Relaxed structures from a DFT study of interstitial Na at the I1 stacking fault on (0001) in AlN (P63mc)

They can include metastable forms and reference structures, such as a clean host or a free molecule. Learned potentials proposed many of the starting structures, and made any amorphous part.

A guest at one site (Al132N132Na, charge +1), relaxed in r2SCAN:
265
Lattice="9.3213 -5.3817 0 0 10.7633 0 -1.5536 0.8969 27.4203" pbc="T T T"
N 7.77 -2.695 1.889
N 0 0 1.889
N 3.107 -0.003 1.883
N 6.216 -0.005 1.871
N 1.551 2.687 1.889
N 4.658 2.688 1.871
N 7.769 2.691 1.871
N 0 5.379 1.883
N 3.105 5.376 1.871
N 6.214 5.379 1.883
N 1.552 8.072 1.871
N 4.663 8.069 1.871
Al 4.667 0.895 2.448
Al 7.764 0.899 2.448
Al 6.212 3.579 2.448
Al 1.557 6.28 2.448
Al 4.654 6.277 2.448
Al 3.109 8.961 2.448
Al 6.213 -1.796 2.457
Al 1.556 0.893 2.465
Al 0 3.587 2.465
Al 3.108 3.586 2.457
Al 7.765 6.274 2.465
Al 0 8.965 2.457
N 4.674 0.893 4.349
N 7.761 0.906 4.349
N 6.207 3.573 4.349
N 1.56 6.288 4.349
N 4.647 6.275 4.349
N 3.114 8.955 4.349
N 6.215 -1.797 4.364
N 1.564 0.888 4.384
N 0 3.597 4.384
N 3.106 3.584 4.364
N 7.757 6.27 4.384
N 0 8.967 4.364
Al 7.763 -2.691 4.944
Al 3.141 -0.022 4.903
Al 6.223 -0.002 4.941
Al 1.558 2.69 4.944
Al 4.657 2.68 4.941
Al 7.763 2.695 4.941
Al 0 5.417 4.903
Al 3.098 5.379 4.941
Al 6.18 5.359 4.903
Al 1.558 8.077 4.941
Al 4.664 8.062 4.941
Al 0 10.755 4.944
N 3.202 -0.058 6.806
N 6.242 -0.007 6.85
N 4.643 2.666 6.85
N 7.757 2.714 6.85
N 6.119 5.324 6.806
N 3.079 5.374 6.85
N 0 5.488 6.806
N 4.678 8.047 6.85
N 1.564 8.096 6.85
N 7.782 -2.702 6.861
N 0 0.013 6.861
N 1.539 2.679 6.861
Al 1.711 0.803 7.337
Al 0 3.766 7.337
Al 7.61 6.185 7.337
Al 6.219 -1.8 7.448
Al 4.7 0.883 7.448
Al 7.757 0.933 7.448
Al 3.102 3.582 7.448
Al 6.185 3.556 7.448
Al 1.564 6.315 7.448
Al 4.621 6.265 7.448
Al 3.136 8.938 7.448
Al 0 8.972 7.449
Na 0 1.791 8.312
N 6.197 -1.787 9.35
N 1.583 0.877 9.339
N 4.664 0.893 9.345
N 7.766 0.897 9.344
N 0 3.619 9.339
N 3.124 3.595 9.35
N 6.212 3.582 9.344
N 1.555 6.279 9.344
N 4.657 6.275 9.345
N 7.738 6.258 9.339
N 0 8.946 9.35
N 3.109 8.963 9.345
Al 7.709 -2.66 10.004
Al 3.124 -0.013 9.96
Al 6.213 0.005 9.953
Al 1.612 2.722 10.004
Al 4.668 2.685 9.953
Al 7.761 2.683 9.953
Al 0 5.398 9.96
Al 3.108 5.386 9.953
Al 6.197 5.369 9.96
Al 1.56 8.065 9.953
Al 4.653 8.066 9.953
Al 0 10.692 10.004
N 6.215 -0.003 11.847
N 4.661 2.687 11.847
N 7.767 2.688 11.847
N 3.106 5.379 11.847
N 1.554 8.07 11.847
N 4.66 8.069 11.847
N 7.763 -2.691 11.867
N 3.109 -0.004 11.851
N 1.558 2.69 11.867
N 0 5.381 11.851
N 6.212 5.377 11.851
N 0 10.755 11.867
Al 6.203 -1.791 12.465
Al 1.56 0.89 12.463
Al 4.662 0.895 12.455
Al 7.766 0.895 12.455
Al 0 3.592 12.463
Al 3.118 3.591 12.465
Al 6.214 3.583 12.455
Al 1.555 6.277 12.455
Al 4.659 6.276 12.455
Al 7.761 6.272 12.463
Al 0 8.954 12.465
Al 3.107 8.965 12.455
N 6.212 -1.795 14.361
N 1.554 0.894 14.36
N 4.66 0.895 14.356
N 7.767 0.894 14.356
N 0 3.586 14.36
N 3.109 3.586 14.361
N 6.214 3.585 14.356
N 1.554 6.275 14.356
N 4.66 6.276 14.356
N 7.767 6.275 14.36
N 0 8.964 14.361
N 3.106 8.966 14.356
Al 4.658 -0.898 14.971
Al 7.766 -0.899 14.971
Al 0 1.791 14.972
Al 3.108 1.791 14.971
Al 6.214 1.791 14.969
Al 1.554 4.483 14.971
Al 4.663 4.483 14.971
Al 7.767 4.48 14.971
Al 0 7.17 14.971
Al 3.107 7.173 14.969
Al 6.212 7.173 14.971
Al 1.554 9.862 14.971
N 4.66 -0.899 16.861
N 7.767 -0.9 16.861
N 0 1.791 16.861
N 3.107 1.791 16.861
N 6.214 1.791 16.86
N 1.554 4.482 16.861
N 4.661 4.482 16.861
N 7.768 4.482 16.861
N 0 7.172 16.861
N 3.107 7.173 16.86
N 6.214 7.173 16.861
N 1.553 9.863 16.861
Al 6.213 -1.796 17.458
Al 1.554 0.894 17.458
Al 4.661 0.894 17.459
Al 7.767 0.894 17.459
Al 0 3.585 17.458
Al 3.107 3.585 17.458
Al 6.214 3.585 17.459
Al 1.554 6.276 17.459
Al 4.66 6.276 17.459
Al 7.767 6.276 17.458
Al 0 8.966 17.458
Al 3.107 8.966 17.459
N 6.214 -1.796 19.351
N 1.553 0.894 19.351
N 4.661 0.894 19.352
N 7.767 0.894 19.352
N 0 3.585 19.351
N 3.107 3.585 19.352
N 6.214 3.585 19.352
N 1.553 6.276 19.352
N 4.66 6.276 19.352
N 7.768 6.276 19.351
N 0 8.967 19.352
N 3.107 8.967 19.352
Al 4.661 -0.9 19.945
Al 7.767 -0.9 19.945
Al 0 1.791 19.945
Al 3.107 1.791 19.945
Al 6.214 1.791 19.945
Al 1.553 4.482 19.945
Al 4.66 4.482 19.945
Al 7.768 4.482 19.945
Al 0 7.173 19.945
Al 3.107 7.173 19.945
Al 6.214 7.173 19.945
Al 1.553 9.864 19.945
N 4.661 -0.9 21.841
N 7.768 -0.9 21.84
N 0 1.791 21.84
N 3.107 1.791 21.841
N 6.214 1.791 21.841
N 1.553 4.482 21.841
N 4.66 4.482 21.841
N 7.768 4.482 21.841
N 0 7.173 21.841
N 3.107 7.173 21.841
N 6.214 7.173 21.84
N 1.553 9.864 21.841
Al 6.214 -1.797 22.43
Al 1.553 0.895 22.43
Al 4.66 0.894 22.43
Al 7.768 0.894 22.43
Al -0.001 3.585 22.43
Al 3.107 3.585 22.43
Al 6.214 3.585 22.43
Al 1.553 6.276 22.43
Al 4.661 6.276 22.43
Al 7.768 6.276 22.43
Al 0 8.967 22.43
Al 3.107 8.967 22.43
N 6.215 -1.797 24.329
N 1.552 0.895 24.328
N 4.661 0.894 24.328
N 7.768 0.893 24.328
N -0.001 3.585 24.329
N 3.107 3.585 24.328
N 6.214 3.585 24.328
N 1.553 6.276 24.328
N 4.661 6.276 24.328
N 7.768 6.277 24.329
N 0 8.967 24.328
N 3.107 8.967 24.328
Al 4.662 -0.9 24.912
Al 7.768 -0.9 24.915
Al -0.001 1.791 24.915
Al 3.106 1.791 24.912
Al 6.215 1.791 24.912
Al 1.552 4.481 24.912
Al 4.66 4.483 24.912
Al 7.768 4.484 24.912
Al -0.001 7.173 24.912
Al 3.107 7.172 24.912
Al 6.215 7.173 24.915
Al 1.554 9.864 24.912
N 4.663 -0.901 26.813
N 7.768 -0.9 26.818
N -0.001 1.791 26.818
N 3.106 1.79 26.813
N 6.215 1.791 26.813
N 1.55 4.48 26.813
N 4.66 4.483 26.813
N 7.768 4.485 26.813
N -0.001 7.173 26.813
N 3.107 7.172 26.813
N 6.215 7.173 26.818
N 1.554 9.865 26.813
Al 6.215 -1.797 27.401
Al 1.553 0.894 27.396
Al 4.661 0.893 27.391
Al 7.768 0.894 27.396
Al -0.001 3.584 27.401
Al 3.105 3.585 27.391
Al 6.215 3.586 27.391
Al 1.553 6.274 27.391
Al 4.661 6.276 27.396
Al 7.768 6.277 27.401
Al -0.001 8.968 27.391
Al 3.108 8.967 27.391

A guest at one site (Al132N132Na, charge +1), relaxed in r2SCAN:
265
Lattice="9.3213 -5.3817 0 0 10.7633 0 -1.5536 0.8969 27.4203" pbc="T T T"
N 4.664 -2.691 1.884
N 7.771 -2.693 1.888
N 0.003 -0.001 1.889
N 3.107 0 1.884
N 6.216 -0.002 1.884
N 1.555 2.689 1.889
N 4.663 2.691 1.884
N 7.771 2.689 1.884
N 0.003 5.377 1.884
N 3.11 5.379 1.884
N 6.22 5.382 1.884
N 1.555 8.071 1.884
Al 7.771 -4.486 2.471
Al 3.109 -1.794 2.461
Al 6.217 -1.795 2.467
Al 1.555 0.896 2.471
Al 4.662 0.896 2.461
Al 7.771 0.894 2.461
Al 0.003 3.585 2.471
Al 3.109 3.586 2.467
Al 6.218 3.588 2.461
Al 1.555 6.276 2.461
Al 4.665 6.277 2.461
Al 0.003 8.968 2.467
N 7.772 -4.485 4.38
N 3.108 -1.793 4.362
N 6.217 -1.795 4.373
N 1.554 0.897 4.38
N 4.66 0.896 4.362
N 7.772 0.893 4.362
N 0.003 3.584 4.38
N 3.11 3.587 4.373
N 6.218 3.589 4.362
N 1.555 6.275 4.362
N 4.666 6.278 4.362
N 0.003 8.968 4.373
Al 3.111 -0.002 4.948
Al 6.215 0.004 4.938
Al 4.669 2.688 4.938
Al 7.766 2.685 4.938
Al 0.003 5.382 4.948
Al 3.112 5.386 4.938
Al 6.216 5.38 4.948
Al 1.56 8.067 4.938
Al 4.657 8.07 4.938
Al 7.768 -2.691 4.956
Al 1.558 2.691 4.956
Al 0.003 10.759 4.956
N 6.209 0.01 6.84
N 4.677 2.69 6.84
N 7.764 2.677 6.84
N 3.117 5.392 6.84
N 1.563 8.059 6.84
N 4.649 8.072 6.84
N 7.76 -2.686 6.875
N 3.109 -0.001 6.855
N 1.566 2.696 6.874
N 0.003 5.379 6.855
N 6.217 5.381 6.855
N 0.002 10.75 6.874
Al 6.183 -1.776 7.393
Al 1.56 0.893 7.435
Al 4.659 0.903 7.432
Al 7.765 0.889 7.432
Al 0.003 3.591 7.435
Al 3.143 3.606 7.393
Al 6.225 3.586 7.432
Al 1.561 6.27 7.432
Al 4.667 6.285 7.432
Al 7.766 6.275 7.435
Al 0.002 8.929 7.393
Al 3.101 8.967 7.432
N 6.122 -1.741 9.297
N 4.645 0.918 9.34
N 7.76 0.869 9.34
N 3.204 3.641 9.297
N 6.245 3.591 9.34
N 1.566 6.251 9.34
N 4.681 6.299 9.34
N 0.002 8.859 9.297
N 3.082 8.973 9.34
N 7.785 -4.478 9.352
N 1.542 0.904 9.352
N 0.002 3.57 9.352
Al 7.613 -2.601 9.828
Al 1.713 2.78 9.828
Al 0.003 10.58 9.828
Al 3.105 0.001 9.939
Al 6.187 0.027 9.938
Al 7.76 2.65 9.938
Al 4.702 2.701 9.938
Al 0.003 5.375 9.939
Al 3.139 5.409 9.938
Al 6.221 5.383 9.939
Al 1.566 8.032 9.938
Al 4.624 8.082 9.938
Na 0.002 1.793 10.804
N 7.74 -2.675 11.831
N 3.127 -0.011 11.841
N 6.214 0.002 11.835
N 1.586 2.707 11.831
N 4.667 2.691 11.835
N 7.769 2.685 11.835
N 0.002 5.4 11.841
N 3.113 5.383 11.835
N 6.199 5.37 11.841
N 1.557 8.067 11.835
N 4.659 8.072 11.835
N 0.002 10.727 11.831
Al 4.67 0.9 12.444
Al 7.763 0.9 12.444
Al 6.217 3.578 12.444
Al 1.563 6.281 12.444
Al 4.656 6.281 12.444
Al 3.11 8.96 12.444
Al 6.199 -1.785 12.452
Al 1.616 0.861 12.496
Al 3.128 3.597 12.452
Al 0.002 3.655 12.496
Al 7.711 6.243 12.496
Al 0.002 8.947 12.452
N 4.662 0.898 14.348
N 7.769 0.894 14.348
N 6.219 3.586 14.348
N 1.558 6.276 14.348
N 4.664 6.28 14.348
N 3.107 8.968 14.348
N 6.213 -1.793 14.354
N 1.56 0.893 14.369
N 0.002 3.591 14.369
N 3.114 3.589 14.354
N 7.766 6.275 14.369
N 0.002 8.964 14.354
Al 6.208 -3.584 14.976
Al 4.658 -0.896 14.967
Al 7.761 -0.893 14.976
Al 0.003 1.793 14.975
Al 3.119 1.798 14.976
Al 6.217 1.793 14.966
Al 1.565 4.488 14.976
Al 4.668 4.486 14.967
Al 7.77 4.473 14.976
Al 0.002 7.169 14.967
Al 3.11 7.174 14.966
Al 1.556 9.855 14.976
N 6.216 -3.588 16.861
N 4.661 -0.897 16.857
N 7.769 -0.898 16.861
N 0.003 1.793 16.859
N 3.111 1.794 16.861
N 6.217 1.793 16.856
N 1.558 4.484 16.861
N 4.665 4.484 16.857
N 7.771 4.482 16.861
N 0.003 7.172 16.857
N 3.11 7.174 16.856
N 1.556 9.863 16.861
Al 7.769 -4.487 17.461
Al 3.11 -1.796 17.46
Al 6.214 -1.794 17.461
Al 1.557 0.895 17.461
Al 4.664 0.896 17.46
Al 7.77 0.897 17.46
Al 0.003 3.587 17.461
Al 3.112 3.588 17.461
Al 6.216 3.586 17.46
Al 1.557 6.278 17.46
Al 4.662 6.277 17.46
Al 0.003 8.966 17.461
N 7.77 -4.486 19.351
N 3.11 -1.796 19.351
N 6.216 -1.795 19.351
N 1.556 0.896 19.351
N 4.664 0.896 19.351
N 7.77 0.896 19.351
N 0.003 3.587 19.351
N 3.11 3.587 19.352
N 6.216 3.586 19.351
N 1.556 6.278 19.351
N 4.663 6.277 19.351
N 0.003 8.967 19.352
Al 6.216 -3.589 19.948
Al 1.556 -0.899 19.949
Al 4.663 -0.898 19.949
Al 7.77 -0.898 19.948
Al 0.003 1.793 19.948
Al 3.11 1.793 19.949
Al 6.217 1.793 19.949
Al 1.556 4.484 19.948
Al 4.663 4.484 19.949
Al 7.77 4.483 19.948
Al 0.003 7.174 19.949
Al 3.11 7.174 19.949
N 6.217 -3.589 21.842
N 1.556 -0.898 21.842
N 4.663 -0.898 21.842
N 7.77 -0.898 21.842
N 0.003 1.793 21.842
N 3.11 1.793 21.842
N 6.217 1.793 21.842
N 1.556 4.483 21.842
N 4.663 4.483 21.842
N 7.77 4.483 21.842
N 0.003 7.174 21.842
N 3.11 7.174 21.842
Al 7.77 -4.486 22.435
Al 3.11 -1.795 22.436
Al 6.217 -1.795 22.435
Al 1.556 0.896 22.435
Al 4.663 0.896 22.436
Al 7.77 0.895 22.436
Al 0.003 3.586 22.435
Al 3.11 3.586 22.435
Al 6.217 3.586 22.436
Al 1.556 6.277 22.436
Al 4.663 6.277 22.436
Al 0.003 8.968 22.435
N 7.77 -4.486 24.331
N 3.11 -1.795 24.332
N 6.217 -1.795 24.331
N 1.556 0.896 24.331
N 4.663 0.896 24.332
N 7.77 0.895 24.332
N 0.002 3.586 24.331
N 3.11 3.587 24.331
N 6.217 3.586 24.332
N 1.556 6.277 24.332
N 4.664 6.277 24.332
N 0.002 8.968 24.331
Al 6.217 -3.589 24.921
Al 1.556 -0.898 24.92
Al 4.664 -0.899 24.92
Al 7.77 -0.899 24.921
Al 0.002 1.793 24.92
Al 3.11 1.793 24.92
Al 6.217 1.792 24.92
Al 1.556 4.483 24.92
Al 4.663 4.483 24.92
Al 7.77 4.484 24.92
Al 0.003 7.174 24.92
Al 3.11 7.174 24.92
N 6.218 -3.589 26.819
N 1.556 -0.898 26.819
N 4.664 -0.899 26.819
N 7.77 -0.899 26.819
N 0.002 1.793 26.819
N 3.109 1.793 26.819
N 6.217 1.792 26.819
N 1.555 4.483 26.819
N 4.663 4.484 26.819
N 7.77 4.484 26.819
N 0.002 7.174 26.819
N 3.11 7.174 26.819
Al 3.11 -1.795 27.403
Al 6.217 -1.796 27.406
Al -1.551 0.896 27.406
Al 1.555 0.896 27.403
Al 4.663 0.895 27.403
Al 0.002 3.586 27.406
Al 3.109 3.587 27.403
Al 6.217 3.587 27.403
Al -1.551 6.276 27.403
Al 1.556 6.277 27.403
Al 4.665 6.278 27.403
Al 0.002 8.968 27.403

A guest at one site (Al132N132Na, charge +1), relaxed in r2SCAN:
265
Lattice="9.3213 -5.3817 0 0 10.7633 0 -1.5536 0.8969 27.4203" pbc="T T T"
Al 4.661 -2.688 0
Al 7.767 -2.688 0.001
Al -0.001 0.003 0
Al 3.107 0.003 0
Al 6.214 0.003 0.001
Al 1.553 2.694 0
Al 4.66 2.694 0.001
Al 7.767 2.694 0
Al 0 5.385 0.001
Al 3.107 5.385 0.001
Al 6.214 5.385 0.001
Al 1.553 8.075 0
N 4.66 -2.688 1.893
N 7.767 -2.688 1.893
N 0 0.003 1.892
N 3.107 0.003 1.893
N 6.214 0.003 1.894
N 1.553 2.694 1.893
N 4.66 2.694 1.894
N 7.767 2.694 1.893
N 0 5.385 1.894
N 3.107 5.385 1.894
N 6.214 5.385 1.893
N 1.553 8.075 1.893
Al 7.768 -4.482 2.486
Al 3.107 -1.791 2.486
Al 6.214 -1.791 2.487
Al 1.553 0.9 2.486
Al 4.66 0.9 2.487
Al 7.767 0.9 2.487
Al 0 3.591 2.486
Al 3.107 3.591 2.487
Al 6.214 3.591 2.486
Al 1.553 6.282 2.487
Al 4.66 6.282 2.487
Al 0 8.973 2.486
N 7.768 -4.482 4.381
N 3.106 -1.791 4.381
N 6.214 -1.791 4.382
N 1.553 0.9 4.381
N 4.66 0.9 4.382
N 7.767 0.9 4.382
N 0 3.59 4.382
N 3.107 3.591 4.382
N 6.214 3.591 4.382
N 1.553 6.282 4.382
N 4.66 6.281 4.382
N 0 8.973 4.381
Al 4.66 -2.688 4.97
Al 7.768 -2.688 4.971
Al 0 0.003 4.971
Al 3.106 0.003 4.971
Al 6.214 0.003 4.971
Al 1.553 2.693 4.971
Al 4.661 2.694 4.97
Al 7.768 2.694 4.971
Al 0 5.384 4.97
Al 3.107 5.385 4.971
Al 6.214 5.385 4.971
Al 1.553 8.076 4.971
N 4.66 -2.688 6.868
N 7.768 -2.689 6.869
N 0 0.003 6.869
N 3.106 0.003 6.869
N 6.214 0.003 6.869
N 1.553 2.693 6.869
N 4.661 2.694 6.868
N 7.768 2.695 6.869
N 0 5.384 6.868
N 3.107 5.385 6.869
N 6.215 5.385 6.869
N 1.552 8.076 6.869
Al 7.768 -4.482 7.456
Al 3.106 -1.791 7.453
Al 6.214 -1.792 7.452
Al 1.552 0.899 7.456
Al 4.659 0.9 7.452
Al 7.768 0.901 7.452
Al 0 3.59 7.453
Al 3.106 3.59 7.452
Al 6.214 3.591 7.453
Al 1.553 6.282 7.452
Al 4.661 6.282 7.452
Al 0 8.973 7.456
N 7.769 -4.483 9.358
N 3.106 -1.79 9.354
N 6.215 -1.793 9.352
N 1.551 0.899 9.358
N 4.658 0.9 9.352
N 7.768 0.901 9.352
N 0 3.589 9.354
N 3.106 3.589 9.352
N 6.215 3.591 9.354
N 1.552 6.283 9.352
N 4.662 6.282 9.352
N 0 8.974 9.358
Al 4.66 -2.687 9.932
Al 7.768 -2.689 9.936
Al 0 0.003 9.944
Al 3.106 0.003 9.936
Al 6.214 0.003 9.926
Al 1.553 2.693 9.936
Al 4.661 2.694 9.932
Al 7.768 2.694 9.936
Al 0 5.384 9.932
Al 3.107 5.385 9.926
Al 6.215 5.385 9.936
Al 1.553 8.076 9.936
N 4.658 -2.687 11.834
N 7.767 -2.689 11.842
N 3.106 0.004 11.842
N 6.214 0.003 11.824
N 1.554 2.693 11.842
N 4.662 2.695 11.834
N 7.769 2.694 11.842
N 0 5.382 11.834
N 3.107 5.385 11.824
N 6.214 5.386 11.842
N 1.552 8.075 11.842
N 0 0.003 11.856
Al 7.764 -4.48 12.425
Al 3.107 -1.791 12.419
Al 6.211 -1.786 12.407
Al 1.557 0.902 12.425
Al 4.666 0.9 12.407
Al 7.764 0.895 12.407
Al 0 3.591 12.419
Al 3.11 3.596 12.407
Al 6.214 3.591 12.419
Al 1.556 6.276 12.407
Al 4.654 6.282 12.407
Al 0 8.968 12.425
N 3.104 -1.79 14.34
N 6.205 -1.779 14.323
N 4.674 0.902 14.323
N 7.762 0.887 14.323
N 0 3.588 14.34
N 3.115 3.602 14.323
N 6.216 3.592 14.34
N 1.559 6.268 14.323
N 4.646 6.283 14.323
N 7.756 -4.475 14.36
N 1.564 0.906 14.36
N 0 8.959 14.36
Al 6.179 -3.565 14.894
Al 1.557 -0.896 14.934
Al 4.656 -0.885 14.928
Al 7.762 -0.902 14.928
Al 0 1.801 14.934
Al 3.141 1.817 14.894
Al 6.224 1.796 14.928
Al 1.558 4.479 14.928
Al 4.665 4.496 14.928
Al 7.763 4.485 14.934
Al 0 7.138 14.894
Al 3.097 7.178 14.928
N 6.119 -3.53 16.795
N 1.539 -0.886 16.849
N 4.642 -0.872 16.836
N 7.757 -0.921 16.836
N 0 1.78 16.849
N 6.242 1.801 16.836
N 3.202 1.852 16.795
N 1.564 4.461 16.836
N 4.678 4.51 16.836
N 7.782 4.496 16.849
N 0 7.069 16.795
N 3.078 7.183 16.836
Al 7.61 -4.391 17.324
Al 1.711 0.991 17.324
Al 0 8.791 17.324
Al 3.102 -1.788 17.435
Al 6.184 -1.762 17.434
Al 4.7 0.911 17.434
Al 7.757 0.86 17.434
Al 0 3.586 17.435
Al 3.136 3.62 17.434
Al 6.218 3.593 17.435
Al 1.564 6.242 17.434
Al 4.62 6.292 17.434
Na 0 0.003 18.299
N 7.738 -4.465 19.325
N 3.124 -1.801 19.336
N 6.211 -1.788 19.33
N 1.583 0.917 19.325
N 4.664 0.9 19.331
N 7.766 0.896 19.331
N 0 3.611 19.336
N 3.109 3.594 19.331
N 6.196 3.581 19.336
N 1.555 6.278 19.331
N 4.656 6.282 19.331
N 0 8.938 19.325
Al 6.196 -3.575 19.946
Al 4.667 -0.891 19.939
Al 7.761 -0.889 19.939
Al 3.124 1.807 19.946
Al 6.213 1.789 19.939
Al 1.559 4.492 19.939
Al 4.653 4.491 19.939
Al 0 7.158 19.946
Al 3.108 7.171 19.939
Al 1.612 -0.928 19.989
Al 0 1.865 19.989
Al 7.708 4.453 19.989
N 6.211 -3.583 21.836
N 4.66 -0.893 21.832
N 7.767 -0.894 21.832
N 3.109 1.798 21.836
N 6.215 1.796 21.832
N 1.554 4.487 21.832
N 4.66 4.489 21.832
N 0 7.176 21.836
N 3.106 7.178 21.832
N 1.557 -0.897 21.852
N 0 1.802 21.852
N 7.763 4.485 21.852
Al 7.761 -4.478 22.448
Al 3.117 -1.797 22.45
Al 6.214 -1.789 22.44
Al 1.56 0.904 22.448
Al 4.662 0.899 22.44
Al 7.766 0.899 22.44
Al 0 3.603 22.45
Al 3.107 3.593 22.44
Al 6.203 3.585 22.45
Al 1.555 6.28 22.44
Al 4.658 6.281 22.44
Al 0 8.965 22.448
N 7.767 -4.481 24.333
N 3.109 -1.792 24.334
N 6.214 -1.79 24.329
N 1.554 0.9 24.333
N 4.661 0.899 24.329
N 7.767 0.9 24.329
N 0 3.593 24.334
N 3.106 3.591 24.329
N 6.212 3.59 24.334
N 1.554 6.282 24.329
N 4.66 6.281 24.329
N 0 8.972 24.333
Al 6.212 -3.584 24.933
Al 1.554 -0.895 24.934
Al 4.662 -0.893 24.934
Al 7.766 -0.893 24.934
Al 0 1.798 24.934
Al 3.108 1.798 24.933
Al 6.214 1.795 24.934
Al 1.554 4.489 24.934
Al 4.659 4.488 24.934
Al 7.766 4.487 24.934
Al 0 7.177 24.933
Al 3.107 7.177 24.934
N 6.213 -3.585 26.823
N 1.553 -0.894 26.823
N 4.661 -0.894 26.824
N 7.767 -0.894 26.824
N 0 1.797 26.823
N 3.107 1.797 26.823
N 6.214 1.796 26.824
N 1.554 4.488 26.824
N 4.66 4.488 26.824
N 7.767 4.488 26.823
N 0 7.178 26.823
N 3.107 7.178 26.824
